Relaxed structures from a DFT study of 2,2,6,6-tetramethyl-3,5-heptanedione (enol) adsorbed on amorphous SiO2 with 4.1 Si-CH3 per nm²

They can include metastable forms and reference structures, such as a clean host or a free molecule. Learned potentials proposed many of the starting structures, and made any amorphous part.

A slab (C23H68O110Si58), relaxed in r2SCAN+rVV10 with the first 68 atoms held:
259
Lattice="16.9037 0 0 -0.0083 17.1644 0 0 0 35" pbc="T T F"
H 10.616 1.342 5
H 2.16 9.924 5
H 2.668 0.668 5.221
H 15.612 7.37 5.189
H 7.798 8.538 5.236
H 11.116 9.251 5.221
H 7.156 15.953 5.189
H 16.245 17.12 5.236
O 8.445 7.943 5.618
O 16.893 16.526 5.618
O 2.127 1.013 5.933
O 10.575 9.595 5.933
O 16.772 5.327 6.092
O 8.316 13.909 6.092
H 2.018 3.974 6.212
H 10.465 12.556 6.212
Si 10.798 1.415 6.449
Si 15.903 6.655 6.436
Si 2.342 9.997 6.449
Si 7.447 15.237 6.436
O 12.301 2.023 6.744
Si 9.534 8.569 6.654
O 3.845 10.605 6.744
Si 1.078 17.151 6.654
H 5.013 0.811 6.884
H 13.46 9.393 6.884
Si 1.007 4.649 7.027
Si 9.455 13.231 7.027
O 9.667 2.399 7.086
O 14.518 6.223 7.147
O 2.218 8.501 7.092
O 1.211 10.981 7.086
O 6.062 14.805 7.147
O 10.665 17.083 7.092
O 10.306 7.273 7.21
O 1.85 15.855 7.21
O 16.693 7.598 7.481
O 8.237 16.18 7.481
O 14.925 2.126 7.704
O 6.469 10.708 7.704
O 0.374 0.865 7.784
O 1.732 5.891 7.81
O 8.822 9.447 7.784
O 10.179 14.474 7.81
O 10.386 4.781 7.875
O 1.93 13.363 7.875
Si 13.327 1.973 8
O 0.263 3.551 7.951
Si 1.32 7.47 7.968
Si 4.871 10.555 8
O 8.71 12.133 7.951
Si 9.767 16.052 7.968
Si 16.445 2.143 8.301
Si 9.608 3.451 8.312
Si 10.825 6.255 8.346
Si 7.989 10.725 8.301
Si 1.152 12.034 8.312
Si 2.369 14.837 8.346
O 13.062 0.506 8.647
O 4.606 9.089 8.647
O 8.096 3.811 8.835
O 16.543 12.393 8.835
O 12.956 3.131 9.101
O 4.5 11.713 9.101
O 10.351 2.717 9.562
O 1.894 11.3 9.562
O 10.039 6.651 9.685
O 1.583 15.233 9.685
Si 5.17 0.888 8.336
Si 13.618 9.47 8.334
O 6.302 2.011 8.48
O 14.749 10.593 8.477
O 12.414 6.218 8.659
Si 14.002 6.535 8.666
O 3.958 14.799 8.658
Si 5.545 15.117 8.665
O 14.179 8.101 8.985
O 5.723 16.683 8.985
O 3.836 1.282 9.175
O 12.283 9.864 9.171
O 1.29 7.889 9.528
O 9.737 16.473 9.528
Si 7.011 2.903 9.595
Si 15.457 11.485 9.593
O 14.894 5.788 9.81
O 6.434 14.366 9.809
O 16.467 1.982 9.901
O 8.019 10.566 9.901
Si 13.237 0.085 10.202
Si 4.776 8.671 10.203
O 5.856 3.771 10.339
O 14.302 12.35 10.338
O 6.218 8.016 10.431
O 14.664 16.583 10.437
O 7.92 1.977 10.582
O 2.088 2.532 10.584
O 16.367 10.558 10.58
O 10.543 11.117 10.587
Si 3.276 1.431 10.69
Si 13.141 2.978 10.712
O 3.576 7.736 10.717
Si 11.729 10.012 10.689
Si 4.691 11.562 10.711
O 12.024 16.321 10.716
O 0.11 4.36 10.814
O 8.56 12.947 10.817
Si 9.482 2.345 10.918
Si 0.529 2.78 10.933
Si 1.023 10.925 10.916
Si 8.983 11.366 10.931
Si 15.48 4.885 11.024
Si 2.004 8.066 10.964
Si 7.023 13.462 11.021
Si 10.453 16.65 10.964
O 13.152 1.423 11.09
O 14.593 3.545 11.072
Si 10.102 7.363 11.13
O 4.681 10.008 11.093
O 6.152 12.112 11.063
Si 1.643 15.943 11.133
O 11.233 8.544 11.216
O 2.773 17.127 11.216
O 8.691 8.087 11.358
O 0.23 16.659 11.361
O 10.181 1.009 11.515
O 1.724 9.59 11.513
O 4.432 2.052 11.686
O 12.097 3.659 11.74
Si 7.148 7.875 11.742
O 12.888 10.622 11.684
O 3.667 12.265 11.743
Si 5.207 3.492 11.805
Si 13.661 12.064 11.807
O 0.919 12.242 11.849
Si 15.592 16.446 11.751
O 9.365 3.664 11.851
O 1.476 7.038 12.072
O 9.928 15.619 12.07
O 10.271 6.196 12.247
O 6.908 6.337 12.181
O 1.817 14.774 12.247
O 15.351 14.911 12.199
O 0.334 2.178 12.407
O 4.194 4.6 12.436
O 8.787 10.764 12.406
O 12.642 13.162 12.442
O 15.362 5.482 12.533
O 6.883 14.06 12.529
O 6.501 3.672 12.799
O 14.955 12.241 12.797
O 15.28 0.436 12.862
Si 9.718 4.824 12.931
O 6.826 9.026 12.858
Si 1.263 13.403 12.932
H 1.923 4.198 13.175
H 10.365 12.774 13.166
H 0.263 4.63 13.304
Si 6.909 5.184 13.315
H 8.709 13.22 13.288
Si 15.359 13.749 13.327
Si 12.177 3.584 13.406
Si 3.725 12.166 13.404
Si 16.144 1.694 13.503
Si 7.691 10.283 13.497
Si 1.716 6.573 13.626
Si 10.176 15.148 13.621
H 13.19 1.331 13.676
H 2.996 9.892 13.718
H 4.751 9.917 13.702
C 9.668 13.379 13.747
H 11.437 1.329 13.787
O 15.272 3.027 13.838
C 1.223 4.8 13.757
O 6.821 11.616 13.839
O 10.793 4.228 13.948
Si 14.89 4.624 13.879
O 13.282 4.657 13.866
O 8.418 5.122 13.863
O 2.341 12.804 13.946
O 4.824 13.223 13.923
Si 6.434 13.211 13.885
O 16.869 13.689 13.866
Si 4.233 5.19 13.997
O 3.325 6.533 14.008
C 3.872 10.454 14.046
Si 12.682 13.751 14.004
O 11.782 15.099 14.004
C 12.337 1.881 14.063
O 5.776 5.619 14.38
H 16.732 7.911 14.434
O 14.223 14.168 14.394
H 8.305 16.507 14.454
H 9.855 0.181 14.607
H 1.353 8.771 14.627
C 0.873 7.795 14.723
C 9.354 16.378 14.723
H 0.739 0.253 14.795
H 1.216 4.425 14.778
H 9.172 8.832 14.785
H 11.54 11.685 14.83
H 9.653 12.999 14.767
H 3.092 3.134 14.855
C 0.074 1.089 15.025
H 10.778 7.162 14.98
C 8.518 9.675 15.019
H 12.477 6.719 15.108
H 3.871 10.48 15.139
H 12.391 1.915 15.153
H 7.763 2.933 15.227
C 3.82 3.857 15.217
C 12.241 12.421 15.22
H 4.746 3.323 15.441
H 15.073 6.47 15.449
C 6.949 14.029 15.449
H 0.666 1.878 15.492
C 15.385 5.424 15.456
H 11.966 8.389 15.454
H 9.123 10.452 15.489
H 13.163 11.901 15.492
H 6.521 15.033 15.481
C 11.694 7.334 15.551
H 8.016 14.106 15.627
H 16.44 5.382 15.707
H 7.78 9.331 15.748
H 16.244 0.74 15.753
H 0.913 7.507 15.775
H 9.415 16.105 15.778
H 8.521 1.515 15.959
C 7.785 2.301 16.117
H 11.824 12.841 16.138
H 6.804 1.836 16.238
H 3.453 4.277 16.156
H 14.811 4.923 16.24
H 6.502 13.461 16.268
H 6.975 4.86 16.737
H 11.314 3.409 16.912
O 12.074 4.665 16.898
O 10.456 2.83 16.998
C 11.491 6.982 17.035
C 11.142 5.494 17.067
H 9.469 7.812 17.056
C 9.502 3.713 17.191
C 9.796 5.058 17.235
C 8.125 3.119 17.372
H 9.005 5.77 17.384
H 13.587 6.567 17.424
C 7.058 4.188 17.593
C 10.396 7.866 17.628
H 10.726 8.908 17.613
H 6.089 3.702 17.73
H 13.104 8.25 17.708
C 12.795 7.207 17.805
H 8.925 1.403 18.448
H 7.261 4.781 18.487
C 8.176 2.18 18.589
H 7.201 1.708 18.726
H 10.18 7.596 18.665
H 12.662 6.989 18.867
H 8.418 2.734 19.499

A slab (C23H68O110Si58), relaxed in r2SCAN+rVV10 with the first 68 atoms held:
259
Lattice="16.9037 0 0 -0.0083 17.1644 0 0 0 35" pbc="T T F"
H 10.616 1.342 5
H 2.16 9.924 5
H 2.668 0.668 5.221
H 15.612 7.37 5.189
H 7.798 8.538 5.236
H 11.116 9.251 5.221
H 7.156 15.953 5.189
H 16.245 17.12 5.236
O 8.445 7.943 5.618
O 16.893 16.526 5.618
O 2.127 1.013 5.933
O 10.575 9.595 5.933
O 16.772 5.327 6.092
O 8.316 13.909 6.092
H 2.018 3.974 6.212
H 10.465 12.556 6.212
Si 10.798 1.415 6.449
Si 15.903 6.655 6.436
Si 2.342 9.997 6.449
Si 7.447 15.237 6.436
O 12.301 2.023 6.744
Si 9.534 8.569 6.654
O 3.845 10.605 6.744
Si 1.078 17.151 6.654
H 5.013 0.811 6.884
H 13.46 9.393 6.884
Si 1.007 4.649 7.027
Si 9.455 13.231 7.027
O 9.667 2.399 7.086
O 14.518 6.223 7.147
O 2.218 8.501 7.092
O 1.211 10.981 7.086
O 6.062 14.805 7.147
O 10.665 17.083 7.092
O 10.306 7.273 7.21
O 1.85 15.855 7.21
O 16.693 7.598 7.481
O 8.237 16.18 7.481
O 14.925 2.126 7.704
O 6.469 10.708 7.704
O 0.374 0.865 7.784
O 1.732 5.891 7.81
O 8.822 9.447 7.784
O 10.179 14.474 7.81
O 10.386 4.781 7.875
O 1.93 13.363 7.875
Si 13.327 1.973 8
O 0.263 3.551 7.951
Si 1.32 7.47 7.968
Si 4.871 10.555 8
O 8.71 12.133 7.951
Si 9.767 16.052 7.968
Si 16.445 2.143 8.301
Si 9.608 3.451 8.312
Si 10.825 6.255 8.346
Si 7.989 10.725 8.301
Si 1.152 12.034 8.312
Si 2.369 14.837 8.346
O 13.062 0.506 8.647
O 4.606 9.089 8.647
O 8.096 3.811 8.835
O 16.543 12.393 8.835
O 12.956 3.131 9.101
O 4.5 11.713 9.101
O 10.351 2.717 9.562
O 1.894 11.3 9.562
O 10.039 6.651 9.685
O 1.583 15.233 9.685
Si 5.17 0.89 8.332
Si 13.614 9.475 8.341
O 6.307 2.008 8.475
O 14.73 10.612 8.503
O 12.415 6.218 8.659
Si 14.003 6.536 8.671
O 3.958 14.798 8.659
Si 5.544 15.121 8.664
O 14.183 8.104 8.983
O 5.719 16.686 8.985
O 3.835 1.29 9.164
O 12.274 9.858 9.176
O 1.291 7.893 9.528
O 9.728 16.483 9.521
Si 7.011 2.902 9.591
Si 15.451 11.502 9.614
O 14.883 5.788 9.832
O 6.44 14.378 9.808
O 16.474 1.976 9.898
O 8.022 10.568 9.901
Si 13.226 0.079 10.201
Si 4.779 8.672 10.205
O 5.854 3.772 10.328
O 14.312 12.367 10.386
O 14.654 16.575 10.422
O 6.212 8.002 10.45
O 7.919 1.982 10.584
O 2.094 2.54 10.58
O 16.368 10.569 10.591
O 10.546 11.121 10.599
Si 3.279 1.435 10.681
Si 13.149 2.971 10.712
O 3.575 7.746 10.721
Si 11.73 10.012 10.7
Si 4.699 11.567 10.71
O 12.013 16.312 10.71
O 0.109 4.353 10.824
O 8.568 12.958 10.803
Si 9.482 2.34 10.916
Si 0.533 2.771 10.932
Si 1.025 10.934 10.919
Si 8.987 11.377 10.923
Si 15.475 4.866 11.034
Si 2.003 8.075 10.965
Si 7.033 13.474 11.015
Si 10.442 16.646 10.956
O 13.133 1.416 11.093
O 14.614 3.511 11.051
Si 10.097 7.364 11.132
O 4.7 10.012 11.093
O 6.159 12.126 11.053
Si 1.651 15.947 11.127
O 11.226 8.542 11.209
O 2.778 17.131 11.208
O 0.235 16.664 11.333
O 8.684 8.086 11.363
O 10.181 1.005 11.511
O 1.727 9.599 11.516
O 4.438 2.045 11.677
O 12.896 10.622 11.684
O 3.676 12.265 11.747
Si 15.602 16.411 11.716
Si 5.211 3.484 11.795
O 12.145 3.684 11.761
Si 7.147 7.864 11.757
O 0.929 12.256 11.848
O 9.394 3.649 11.861
Si 13.661 12.062 11.854
O 9.886 15.617 12.046
O 1.478 7.048 12.074
O 15.401 14.857 12.115
O 10.257 6.19 12.243
O 6.912 6.335 12.221
O 1.83 14.787 12.248
O 0.346 2.139 12.395
O 4.202 4.592 12.428
O 8.763 10.785 12.398
O 12.642 13.141 12.525
O 6.901 14.067 12.527
O 15.34 5.417 12.564
O 6.507 3.651 12.785
O 14.96 12.236 12.842
O 15.287 0.373 12.855
Si 9.727 4.817 12.937
O 6.822 9.026 12.87
Si 1.272 13.416 12.932
H 1.948 4.21 13.045
H 10.426 12.779 13.192
H 0.283 4.595 13.257
Si 6.913 5.152 13.329
H 8.758 13.211 13.293
Si 15.379 13.759 13.308
Si 12.187 3.559 13.422
H 12.989 8.681 13.439
Si 3.733 12.182 13.409
Si 16.17 1.619 13.486
Si 7.656 10.304 13.465
Si 1.722 6.547 13.615
H 12.347 7.037 13.605
Si 10.178 15.171 13.598
H 11.417 1.283 13.676
H 13.171 1.299 13.719
C 1.256 4.763 13.681
H 4.728 9.912 13.694
O 15.281 2.936 13.829
H 2.974 9.931 13.788
O 6.771 11.616 13.8
C 9.716 13.387 13.754
Si 14.924 4.532 13.912
O 8.422 5.074 13.87
O 2.348 12.816 13.948
Si 6.432 13.223 13.876
O 4.824 13.257 13.916
O 16.883 13.71 13.867
O 11.798 15.21 13.914
C 12.283 1.836 14.04
O 10.821 4.247 13.954
O 13.316 4.56 13.987
Si 4.229 5.159 13.998
O 3.329 6.509 14.012
Si 12.7 13.863 14.036
C 12.959 7.803 14.082
C 3.878 10.475 14.069
H 13.975 7.415 14.172
O 14.26 14.279 14.343
O 5.772 5.565 14.395
H 16.733 7.882 14.424
H 10.182 10.181 14.367
O 11.099 9.863 14.461
H 8.26 16.443 14.454
H 9.761 0.205 14.573
H 0.792 0.18 14.746
H 1.296 4.336 14.679
C 0.865 7.737 14.737
H 1.361 8.708 14.687
C 9.32 16.376 14.704
H 3.129 3.057 14.778
H 7.842 7.326 14.817
O 8.505 9.923 14.775
H 9.696 13.021 14.778
C 0.122 1.007 14.992
H 12.249 1.847 15.133
C 3.788 3.815 15.198
H 3.925 10.515 15.16
H 11.739 11.845 15.153
C 11.048 8.801 15.314
C 12.236 12.767 15.449
H 0.714 1.796 15.461
H 4.715 3.326 15.505
C 15.542 5.24 15.495
C 12.411 8.164 15.47
H 6.533 8.287 15.521
H 13.46 10.075 15.469
C 6.967 14.003 15.451
H 6.533 15.003 15.513
H 15.385 6.316 15.551
H 8.035 14.08 15.617
H 16.305 0.641 15.725
H 16.587 5.038 15.704
C 7.54 7.903 15.686
H 0.875 7.411 15.778
H 9.412 16.111 15.759
H 11.719 6.149 15.919
C 8.558 9.012 15.906
C 9.935 8.405 15.952
H 13.148 12.498 15.985
H 3.319 4.216 16.099
C 13.35 9.201 16.111
H 11.589 13.295 16.154
H 14.945 4.779 16.286
H 14.341 8.761 16.257
H 6.528 10.828 16.259
H 6.535 13.412 16.263
C 12.354 6.923 16.355
H 8.921 11.783 16.396
H 13.355 6.509 16.462
H 7.52 7.22 16.535
H 10.01 7.529 16.579
H 12.974 9.528 17.083
H 10.219 10.81 17.107
C 8.256 9.87 17.186
C 6.796 10.335 17.195
C 9.17 11.097 17.206
H 11.988 7.163 17.356
H 6.105 9.508 17.361
H 6.647 11.054 18.005
H 9.05 11.633 18.151
H 7.943 8.124 18.474
H 9.58 8.797 18.546
C 8.523 9.048 18.452
H 8.238 9.635 19.328

The free adsorbate (C11H20O2), relaxed in r2SCAN+rVV10:
33
C11H20O2
C -3.016 -0.621 0.262
C -2.068 -1.396 -0.665
C -2.814 -1.815 -1.928
C -1.541 -2.643 0.06
C -0.888 -0.497 -1.032
O -0.682 -0.211 -2.233
C -0.032 0.003 0.001
C 1.04 0.799 -0.323
O 1.283 1.115 -1.578
C 2.033 1.376 0.659
C 3.424 0.83 0.299
C 1.698 1.008 2.102
C 2.028 2.905 0.504
H -2.528 -0.33 1.193
H -3.874 -1.249 0.512
H -3.387 0.283 -0.226
H -2.162 -2.363 -2.608
H -3.195 -0.948 -2.468
H -3.656 -2.457 -1.659
H -1.035 -2.389 0.992
H -0.839 -3.193 -0.569
H -2.376 -3.306 0.299
H -0.222 -0.25 1.031
H 0.536 0.645 -2.11
H 3.691 1.092 -0.723
H 4.169 1.253 0.976
H 3.452 -0.258 0.396
H 2.44 1.451 2.768
H 0.717 1.386 2.396
H 1.714 -0.072 2.257
H 2.765 3.341 1.181
H 1.049 3.319 0.751
H 2.277 3.193 -0.516
